Relaxed surfaces of AgGaZnTe3 (C2221)

Miller indices refer to the conventional cell with roughly a = 18.4 Å, b = 6.3 Å, c = 6.3 Å. A slab's termination, or an adsorbate's site, needn't be the most stable one. Unless it was free, the lattice is the bulk crystal's, which may come from another functional.

A (310) slab (6 Ag, 6 Ga, 18 Te and 6 Zn atoms), relaxed in r2SCAN:
36
Lattice="6.2194 0 0 0 13.1692 0 0 0 25.4705" pbc="T T F"
Te 1.649 0.824 6.676
Te 1.421 9.265 7.154
Te 1.561 5.014 7.28
Ga 2.728 2.766 7.837
Ag 2.596 11.688 7.761
Zn 2.76 7.235 8.021
Ag 0.416 0.537 9.127
Zn 0 4.892 9.425
Ga 0.101 9.399 9.384
Te 4.781 11.554 9.447
Te 4.697 2.711 9.521
Te 4.859 7.157 9.514
Te 1.721 0.508 11.61
Te 1.523 4.774 11.634
Ag 3.085 7.05 11.642
Te 1.605 9.388 11.576
Ga 3.225 11.492 11.598
Zn 3.214 2.705 11.758
Zn 0.105 0.41 13.713
Ag 6.195 9.235 13.829
Te 4.632 11.511 13.836
Te 4.831 2.608 13.861
Ga 0.115 4.793 13.872
Te 4.715 6.897 13.894
Te 1.587 0.405 15.95
Te 1.671 4.731 16.023
Te 1.749 9.128 15.956
Zn 3.109 11.393 16.045
Ga 3.211 6.886 16.087
Ag 3.526 2.579 16.343
Zn 5.87 9.05 17.449
Ga 5.838 0.35 17.633
Ag 5.705 4.597 17.709
Te 4.671 11.271 18.19
Te 4.531 7.02 18.317
Te 4.758 2.292 18.794

A (310) slab (6 Ag, 6 Ga, 18 Te and 6 Zn atoms), relaxed in r2SCAN:
36
Lattice="6.2194 0 0 0 13.1692 0 0 0 25.5005" pbc="T T F"
Te 4.961 7.125 6.884
Te 4.425 2.878 7.044
Te 4.558 11.372 7.25
Ag 5.764 0.641 7.804
Zn 5.821 4.853 7.857
Ga 5.9 9.258 7.916
Ag 3.352 6.973 9.131
Zn 3.299 2.68 9.367
Te 1.68 0.53 9.523
Te 1.599 4.811 9.522
Te 1.721 9.256 9.483
Ga 3.129 11.524 9.467
Zn 0.07 0.412 11.644
Te 4.825 2.624 11.589
Te 4.719 6.91 11.618
Te 4.645 11.466 11.641
Ga 0.109 4.808 11.709
Ag 0.043 9.209 11.709
Ag 3.152 2.527 13.792
Ga 3.219 6.928 13.792
Te 1.536 0.27 13.86
Te 1.609 4.826 13.882
Te 1.715 9.112 13.912
Zn 3.18 11.324 13.857
Ga 0.02 0.212 16.033
Te 4.831 2.48 16.017
Te 4.709 6.925 15.978
Te 4.79 11.206 15.978
Zn 0.19 9.056 16.133
Ag 0.242 4.763 16.37
Ga 2.79 2.478 17.584
Zn 2.711 6.883 17.644
Ag 2.654 11.096 17.697
Te 1.448 0.364 18.25
Te 1.315 8.858 18.457
Te 1.851 4.611 18.617

A (011) slab (10 Ag, 10 Ga, 30 Te and 10 Zn atoms), relaxed in r2SCAN:
60
Lattice="8.8667 0 0 0 18.2831 0 0 0 23.467" pbc="T T F"
Te 8.706 3.243 6.729
Te 4.485 9.234 6.669
Te 4.156 15.09 7.168
Te 8.686 8.99 7.329
Te 8.848 15.207 7.295
Te 4.326 3.063 7.388
Ga 6.462 10.247 7.841
Zn 1.926 4.175 7.869
Zn 6.674 4.25 7.905
Ag 2.261 10.2 7.859
Ag 6.439 16.334 7.913
Ga 2.138 16.398 7.995
Ag 4.3 8.004 9.13
Ag 8.663 2.01 9.188
Te 6.494 12.295 9.429
Te 2.029 0.207 9.505
Te 2.094 6.183 9.51
Zn 4.284 13.809 9.47
Zn 8.738 13.786 9.501
Te 6.499 0.178 9.598
Ga 4.292 1.611 9.576
Te 6.521 6.211 9.603
Ga 8.76 7.632 9.573
Te 2.09 12.291 9.613
Te 4.221 3.199 11.729
Te 8.725 3.199 11.738
Zn 2.04 4.741 11.733
Zn 6.473 4.652 11.733
Te 4.175 9.173 11.716
Ga 2.04 10.745 11.733
Ag 6.473 10.73 11.733
Te 4.367 15.26 11.726
Te 8.579 15.26 11.741
Ag 2.04 16.788 11.733
Ga 6.473 16.887 11.733
Te 8.771 9.173 11.751
Te 6.447 0.178 13.869
Ga 8.654 1.611 13.891
Te 6.425 6.211 13.864
Ga 4.186 7.632 13.894
Te 1.99 12.291 13.854
Te 2.05 0.207 13.962
Te 1.985 6.183 13.957
Te 6.452 12.295 14.038
Zn 4.208 13.786 13.966
Zn 8.662 13.809 13.997
Ag 4.283 2.01 14.279
Ag 8.646 8.004 14.337
Ga 1.941 16.398 15.472
Zn 2.154 4.175 15.598
Zn 6.272 4.25 15.562
Ag 1.819 10.2 15.608
Ga 6.484 10.247 15.626
Ag 6.507 16.334 15.553
Te 8.62 3.063 16.079
Te 4.26 8.99 16.138
Te 4.098 15.207 16.172
Te 8.79 15.09 16.299
Te 4.24 3.243 16.738
Te 8.461 9.234 16.798

A (100) slab (4 Ag, 4 Ga, 12 Te and 4 Zn atoms), relaxed in r2SCAN:
24
Lattice="6.2194 0 0 0 6.3196 0 0 0 32.5694" pbc="T T F"
Te 1.241 1.609 8.537
Te 4.979 4.71 8.537
Zn 3.11 0 8.688
Ag 3.11 3.16 9.949
Ga 0 0 10.245
Te 4.621 1.522 11.705
Te 1.598 4.798 11.705
Ga 3.11 0 13.244
Ag 0 3.16 13.277
Te 1.635 1.532 14.81
Te 4.585 4.788 14.81
Zn 0 0 16.249
Zn 3.11 3.16 16.321
Te 4.745 1.628 17.759
Te 1.475 4.691 17.759
Ag 3.11 0 19.292
Ga 0 3.16 19.326
Te 1.511 1.638 20.864
Te 4.708 4.682 20.864
Ga 3.11 3.16 22.324
Ag 0 0 22.62
Zn 0 3.16 23.881
Te 4.351 1.551 24.033
Te 1.869 4.769 24.033

A (301) slab (10 Ag, 10 Ga, 30 Te and 10 Zn atoms), relaxed in r2SCAN with the first 12 atoms held:
60
Lattice="6.3196 0 0 0 26.1229 0 0 0 23.3167" pbc="T T F"
Ag 3.16 5.822 11.609
Zn 3.16 10.167 11.618
Te 1.623 20.977 11.553
Te 1.537 25.26 11.626
Ag 3.16 1.372 11.707
Te 1.505 3.597 11.658
Te 1.537 8.057 11.691
Ga 3.16 14.487 11.653
Te 1.654 16.658 11.658
Ga 3.16 18.83 11.664
Zn 3.16 23.149 11.699
Te 1.623 12.339 11.764
Te 1.702 12.235 6.941
Te 1.645 16.488 6.914
Te 1.251 20.676 7.097
Te 1.271 25.237 7.128
Te 1.428 3.726 7.246
Te 1.495 7.991 7.287
Ag 2.652 1.331 7.82
Ga 2.782 10.103 7.938
Ga 2.765 14.433 7.856
Ag 2.573 22.949 7.856
Zn 2.741 5.768 8.017
Zn 2.614 18.721 7.954
Ag 0.164 16.716 9.273
Zn 6.31 21.076 9.314
Ga 0.045 25.307 9.349
Ga 0.052 3.481 9.439
Te 4.862 5.721 9.438
Ag 0.252 12.288 9.358
Te 4.824 1.36 9.468
Te 4.787 10.095 9.503
Te 4.729 14.448 9.503
Te 4.703 18.866 9.532
Zn 0.016 7.881 9.554
Te 4.736 23.186 9.557
Te 4.824 5.834 13.849
Te 4.736 10.131 13.759
Te 4.703 14.45 13.785
Te 4.729 18.869 13.814
Te 4.787 23.222 13.813
Zn 0.016 25.435 13.763
Te 4.862 1.473 13.879
Ga 0.052 3.713 13.877
Ga 0.045 8.01 13.968
Zn 6.31 12.241 14.003
Ag 0.164 16.601 14.044
Ag 0.252 21.028 13.958
Zn 2.741 1.425 15.3
Zn 2.614 14.596 15.363
Ga 2.782 23.214 15.379
Ag 2.652 5.863 15.496
Ag 2.573 10.368 15.46
Ga 2.765 18.884 15.461
Te 1.495 25.325 16.03
Te 1.428 3.468 16.071
Te 1.271 8.08 16.189
Te 1.251 12.641 16.219
Te 1.645 16.829 16.403
Te 1.702 21.082 16.376
